Relaxed surfaces of HfNi2Ir (P4/mmm)

Miller indices refer to the conventional cell with roughly a = 3.8 Å, c = 3.8 Å. A slab's termination, or an adsorbate's site, needn't be the most stable one. Unless it was free, the lattice is the bulk crystal's, which may come from another functional.

A (111) slab with Hf2Ni6 beyond the crystal's formula (10 Hf, 8 Ir and 22 Ni atoms, net moment 6.8 μB), relaxed in r2SCAN:
40
Lattice="5.3677 0 0 0.0268 9.2816 0 0 0 23.7581" pbc="T T F"
Hf 2.698 1.548 7.532
Hf 0.018 6.195 7.529
Ni 5.354 1.541 7.601
Ir 1.366 3.875 7.567
Ni 4.034 3.856 7.588
Ni 2.692 6.196 7.585
Ni 1.356 8.495 7.598
Ni 4.096 8.536 7.628
Ir 1.375 0.784 9.68
Ni 4.033 0.785 9.691
Hf 0.031 3.106 9.688
Ni 2.72 3.078 9.7
Ni 1.358 5.446 9.698
Ir 4.071 5.439 9.68
Ni 0.035 7.734 9.688
Hf 2.738 7.754 9.664
Hf 0.027 0.015 11.879
Ni 2.711 0.015 11.879
Ni 1.375 2.334 11.887
Ir 4.05 2.333 11.89
Ni 0.04 4.656 11.879
Hf 2.724 4.656 11.879
Ir 1.399 6.98 11.868
Ni 4.074 6.978 11.872
Ni 0.045 1.578 14.07
Hf 2.71 1.559 14.094
Ir 1.378 3.873 14.078
Ni 4.09 3.866 14.06
Hf 0.05 6.207 14.07
Ni 2.728 6.234 14.058
Ni 1.416 8.527 14.067
Ir 4.073 8.528 14.078
Ni 1.353 0.777 16.13
Ni 4.092 0.817 16.16
Hf 0.062 3.118 16.229
Ni 2.757 3.117 16.173
Ir 4.082 5.438 16.191
Ni 1.414 5.456 16.171
Ni 0.094 7.771 16.157
Hf 2.75 7.765 16.226

A (111) slab (5 Hf, 5 Ir and 10 Ni atoms, net moment 3.9 μB), relaxed in r2SCAN:
20
Lattice="5.3543 0 0 2.6771 4.6525 0 0 0 23.7581" pbc="T T F"
Hf 5.354 3.103 7.499
Ni 1.344 0.766 7.584
Ni 4.01 0.766 7.584
Ir 2.677 3.122 7.557
Hf 2.677 1.579 9.682
Ir 5.354 1.589 9.678
Ni 4.039 3.893 9.691
Ni 6.669 3.893 9.691
Ir 2.677 0.031 11.879
Hf 5.354 0.031 11.879
Ni 4.016 2.357 11.879
Ni 6.693 2.357 11.879
Ni 1.362 0.821 14.067
Ni 3.992 0.821 14.067
Ir 2.677 3.126 14.08
Hf 5.354 3.135 14.076
Ir 5.354 1.592 16.201
Ni 4.021 3.948 16.175
Ni 6.687 3.948 16.175
Hf 2.677 1.611 16.259

A (111) slab with Hf2Ni6 beyond the crystal's formula (5 Hf, 3 Ir and 12 Ni atoms, net moment 2.8 μB), relaxed in r2SCAN:
20
Lattice="5.3543 0 0 2.6771 4.6525 0 0 0 23.7581" pbc="T T F"
Ni 1.354 0.768 7.604
Ni 4 0.768 7.604
Ni 2.677 3.15 7.637
Hf 5.354 3.117 7.566
Hf 2.677 1.586 9.671
Ir 5.354 1.583 9.683
Ni 4.027 3.89 9.693
Ni 6.682 3.89 9.693
Ir 2.677 0.031 11.879
Hf 5.354 0.031 11.879
Ni 4.016 2.357 11.879
Ni 6.693 2.357 11.879
Ni 1.35 0.824 14.065
Ni 4.005 0.824 14.065
Ir 2.677 3.131 14.075
Hf 5.354 3.128 14.087
Ni 5.354 1.565 16.121
Hf 2.677 1.597 16.192
Ni 4.032 3.947 16.154
Ni 6.677 3.947 16.154

A (111) slab with HfIr3 beyond the crystal's formula (10 Hf, 12 Ir and 18 Ni atoms, net moment 6.6 μB), relaxed in r2SCAN:
40
Lattice="5.3677 0 0 0.0268 9.2816 0 0 0 23.7581" pbc="T T F"
Hf 2.707 1.564 7.468
Hf 0.033 6.177 7.475
Ir 1.391 8.497 7.512
Ir 4.076 8.526 7.531
Ni 0.005 1.565 7.57
Ir 1.385 3.88 7.563
Ni 4.044 3.865 7.579
Ni 2.718 6.16 7.572
Ir 1.39 0.814 9.698
Ni 4.03 0.806 9.679
Hf 0.04 3.109 9.684
Ni 2.726 3.084 9.696
Ni 1.363 5.439 9.697
Ir 4.081 5.43 9.675
Ni 0.048 7.723 9.688
Hf 2.743 7.744 9.688
Hf 0.027 0.015 11.879
Ni 2.711 0.015 11.879
Ni 1.367 2.34 11.883
Ir 4.058 2.334 11.876
Ni 0.04 4.656 11.879
Hf 2.724 4.656 11.879
Ir 1.39 6.979 11.882
Ni 4.081 6.973 11.875
Ni 0.032 1.589 14.07
Hf 2.705 1.568 14.071
Ir 1.367 3.882 14.083
Ni 4.086 3.874 14.062
Hf 0.041 6.204 14.074
Ni 2.722 6.228 14.062
Ni 1.418 8.506 14.079
Ir 4.059 8.498 14.06
Ir 1.373 0.786 16.227
Ir 4.057 0.816 16.247
Ni 2.73 3.153 16.186
Ni 1.404 5.448 16.179
Ir 4.064 5.432 16.195
Ni 0.075 7.747 16.188
Hf 0.047 3.135 16.283
Hf 2.741 7.749 16.29

A (111) slab with HfIr3 beyond the crystal's formula (5 Hf, 7 Ir and 8 Ni atoms, net moment 2.9 μB), relaxed in r2SCAN:
20
Lattice="5.3543 0 0 2.6771 4.6525 0 0 0 23.7581" pbc="T T F"
Hf 5.363 3.124 7.446
Ir 1.362 0.797 7.508
Ir 2.677 3.136 7.534
Ni 4.037 0.783 7.561
Hf 2.694 1.589 9.69
Ir 5.352 1.612 9.695
Ni 4.04 3.899 9.691
Ni 6.673 3.891 9.684
Ir 2.677 0.031 11.879
Hf 5.354 0.031 11.879
Ni 4.016 2.357 11.879
Ni 6.693 2.357 11.879
Ni 1.358 0.824 14.074
Ni 3.991 0.815 14.067
Ir 2.68 3.102 14.063
Hf 5.337 3.125 14.068
Ir 5.354 1.578 16.224
Ni 3.994 3.932 16.197
Hf 2.669 1.59 16.312
Ir 6.669 3.917 16.251

A (111) slab with Hf3Ir9 beyond the crystal's formula (10 Hf, 16 Ir and 14 Ni atoms, net moment 4.1 μB), relaxed in r2SCAN:
40
Lattice="5.3677 0 0 0.0268 9.2816 0 0 0 23.7581" pbc="T T F"
Hf 2.712 1.551 7.411
Hf 0.046 6.201 7.421
Ir 0.023 1.57 7.496
Ir 1.41 3.928 7.531
Ir 4.036 3.911 7.495
Ir 1.43 8.469 7.515
Ir 4.068 8.492 7.527
Ni 2.729 6.188 7.574
Ir 1.413 0.806 9.705
Ni 4.032 0.795 9.68
Hf 0.047 3.115 9.679
Ni 2.72 3.092 9.684
Ni 1.363 5.449 9.685
Ir 4.102 5.457 9.697
Ni 0.059 7.714 9.69
Hf 2.753 7.742 9.714
Hf 0.027 0.015 11.879
Ni 2.711 0.015 11.879
Ni 1.375 2.335 11.865
Ir 4.061 2.338 11.868
Ni 0.04 4.656 11.879
Hf 2.724 4.656 11.879
Ir 1.387 6.974 11.89
Ni 4.073 6.977 11.893
Hf 2.695 1.571 14.044
Ni 0.021 1.599 14.068
Ir 1.346 3.855 14.061
Ni 4.085 3.864 14.073
Hf 0.034 6.197 14.079
Ni 2.728 6.221 14.074
Ni 1.417 8.517 14.078
Ir 4.035 8.507 14.053
Ir 1.38 0.821 16.231
Ir 4.018 0.844 16.243
Ni 2.72 3.125 16.184
Ir 4.038 5.384 16.227
Hf 0.034 3.112 16.337
Ir 1.412 5.401 16.263
Ir 0.058 7.742 16.262
Hf 2.737 7.761 16.347
